Relaxed point defects in Li2CuPO4 (Pmn21)

Each is one defect in a periodic cell, named by the atoms that it adds and removes. Nearby atoms may have rearranged, and its site needn't be the most stable one. Unless it was free, the lattice is the bulk crystal's, which may come from another functional.

One interstitial H atom (Cu8HLi16O32P8, charge +1), loosely relaxed in r2SCAN:
65
Lattice="6.1775 5.2204 -4.9889 6.1775 -5.2204 -4.9889 -6.1775 5.2204 -4.9889" pbc="T T T"
O 6.188 3.659 -13.419
O 4.379 6.159 -12.996
Li 4.588 4.232 -12.5
P 3.118 6.898 -12.447
O 3.106 1.605 -10.918
O 9.274 1.609 -10.917
O 3.11 6.814 -10.918
O 1.264 4.303 -10.555
O 4.945 4.296 -10.563
O 6.189 2.084 -10.428
Li 1.567 0.913 -9.997
Li 4.659 0.931 -9.985
Li 7.721 0.932 -9.983
Li 10.814 0.915 -9.993
Cu 3.137 3.563 -9.954
P 6.188 3.562 -9.989
Li 1.561 6.179 -9.988
P 0.01 8.775 -9.967
Li 4.614 6.132 -9.946
O 6.188 3.648 -8.454
O 0.005 3.727 -8.453
O 6.189 -1.595 -8.433
H 0.06 2.77 -8.052
O 1.83 0.932 -8.014
O 4.33 0.975 -8.041
O 8.054 0.965 -8.041
O -1.834 6.197 -8.038
O 1.859 6.202 -8.038
O 4.347 6.155 -8.01
O 3.14 -2.062 -7.92
O 9.24 -2.063 -7.92
O 3.045 3.155 -7.913
Li 1.612 -0.992 -7.511
Li 4.639 -0.889 -7.536
Li 7.739 -0.893 -7.536
Cu 6.195 1.649 -7.495
P 3.085 1.68 -7.459
Li 4.638 4.28 -7.493
P -3.085 6.909 -7.464
Cu 0.012 6.855 -7.494
P 3.111 6.91 -7.463
Li -1.616 4.385 -7.439
Li 1.636 4.401 -7.438
Cu 0.02 1.165 -7.315
O 3.088 1.592 -5.93
O 1.251 -0.922 -5.576
O 4.932 -0.92 -5.571
O -4.919 4.278 -5.541
O -1.232 4.261 -5.542
O 1.255 4.262 -5.544
O 4.939 4.278 -5.543
O 6.191 -3.132 -5.374
O 0.01 2.047 -5.414
O 6.189 2.076 -5.415
P 6.186 -1.642 -5.092
Cu 3.055 -1.662 -4.957
Li 1.585 0.912 -4.954
Li 4.637 0.958 -5
P 0.012 3.532 -4.975
Cu 3.106 3.648 -5.013
Cu -3.084 3.651 -5.017
O 1.855 0.932 -3.022
O 3.145 -2.066 -2.922
Cu 0.013 1.49 -2.616
Li 1.557 -0.941 -2.502

One interstitial H atom (Cu8HLi16O32P8, charge -1), loosely relaxed in r2SCAN:
65
Lattice="6.1775 5.2204 -4.9889 6.1775 -5.2204 -4.9889 -6.1775 5.2204 -4.9889" pbc="T T T"
O 6.209 3.648 -13.366
O 4.353 6.206 -13.012
Li 4.622 4.301 -12.52
P 3.088 6.885 -12.432
O 3.17 1.328 -11.03
O 9.24 1.52 -10.942
O 3.081 6.762 -10.905
O 4.943 4.274 -10.572
O 6.153 2.042 -10.388
Li 7.71 0.864 -10.005
Li 10.821 0.985 -9.986
P 6.173 3.527 -9.975
Cu 3.291 3.583 -9.973
Li 1.513 6.132 -9.993
Li 4.628 6.132 -9.976
Li 4.621 0.884 -9.922
Li 1.626 1.192 -9.915
P 0.022 8.837 -9.915
H 2.036 3.085 -9.421
O -0.093 3.715 -8.522
O 6.179 3.661 -8.447
O -1.8 6.153 -8.154
O 8.045 0.934 -8.053
O 1.842 6.145 -8.066
O 4.352 0.95 -7.952
O 4.347 6.169 -8.04
O 3.074 -2.093 -7.91
O 9.272 -2.123 -7.887
O 1.881 1.021 -7.934
Li 1.621 4.196 -7.693
Cu 0.029 1.692 -7.57
Li 7.707 -0.957 -7.498
Li 1.583 -0.882 -7.491
Li 4.613 -0.949 -7.475
Cu 6.209 1.551 -7.469
Li -1.567 4.326 -7.497
Cu 0.005 6.804 -7.494
P 3.08 6.866 -7.481
O 3.234 3.155 -7.353
Li 4.685 4.333 -7.41
P 3.138 1.644 -7.264
O 6.967 -0.637 -5.795
O 3.106 1.307 -5.773
O 1.219 -0.983 -5.588
O -1.263 4.245 -5.559
O 1.226 4.246 -5.584
O 6.154 -3.079 -5.495
O 4.625 -1.085 -5.533
O -4.914 4.366 -5.472
O -0.017 2.04 -5.443
O 6.197 2.157 -5.415
O 4.955 4.363 -5.449
P 6.015 -1.589 -5.077
Li 4.741 0.831 -5.027
Li 1.488 0.851 -4.993
P -0.008 3.522 -5.011
Cu 3.084 3.521 -4.969
Cu -3.102 3.634 -4.97
Cu 2.908 -1.735 -4.844
O -0.013 3.615 -3.477
O 1.849 0.909 -3.116
O 3.052 -2.063 -2.836
Cu 0.046 1.625 -2.503
P 3.122 1.588 -2.544
Li 1.529 -0.895 -2.437

One interstitial H atom (Cu8HLi16O32P8, atomic moments summing to 0.9 μB), loosely relaxed in r2SCAN:
65
Lattice="6.1775 5.2204 -4.9889 6.1775 -5.2204 -4.9889 -6.1775 5.2204 -4.9889" pbc="T T T"
O 6.19 3.645 -13.376
O 4.358 6.199 -13.014
Li 4.63 4.316 -12.473
P 3.093 6.902 -12.459
O 3.167 1.507 -10.961
O 9.245 1.563 -10.941
O 3.086 6.79 -10.927
O 1.057 4.439 -10.675
O 4.831 4.195 -10.465
O 6.153 2.04 -10.375
Li 7.716 0.893 -10.001
Li 1.552 1.002 -9.961
Li 10.804 0.967 -9.983
Li 4.63 6.13 -9.989
Li 1.519 6.167 -10
Li 4.658 0.848 -9.945
Cu 3.128 3.341 -9.867
P 6.136 3.517 -9.935
P 0.01 8.803 -9.923
H 1.864 2.775 -9.38
O -0.052 3.695 -8.492
O 6.172 3.628 -8.406
O 8.044 0.946 -8.062
O 1.847 6.141 -8.061
O -1.811 6.181 -8.087
O 4.364 0.947 -7.978
O 4.341 6.164 -8.044
O 3.074 -2.085 -7.925
O 9.273 -2.069 -7.884
O 1.887 0.963 -7.93
O 3.214 3.175 -7.679
Cu 0.035 1.643 -7.569
Li 1.561 -0.919 -7.47
Li 4.613 -0.945 -7.493
Li 7.705 -0.917 -7.533
Cu 6.223 1.581 -7.465
Li -1.565 4.317 -7.515
Li 1.548 4.265 -7.542
Cu 0.024 6.825 -7.474
P -3.057 6.878 -7.504
P 3.083 6.878 -7.484
Li 4.697 4.351 -7.408
P 3.142 1.663 -7.349
O 3.125 1.523 -5.826
O 4.784 -0.972 -5.552
O 1.16 -0.948 -5.551
O -1.252 4.242 -5.573
O 1.242 4.246 -5.563
O 6.131 -3.101 -5.483
O -4.926 4.321 -5.497
O 4.94 4.323 -5.472
O -0.007 2.041 -5.435
O 6.183 2.117 -5.404
Cu 2.987 -1.618 -4.984
P 6.104 -1.613 -5.045
Li 1.525 0.895 -4.988
Li 4.696 0.894 -4.992
P -0.006 3.52 -5.002
Cu -3.093 3.616 -5.004
Cu 3.093 3.621 -5.011
O -0.017 3.625 -3.47
O 1.858 0.945 -3.06
O 3.07 -2.057 -2.903
Li 1.544 -0.908 -2.469
Cu 0.018 1.632 -2.511
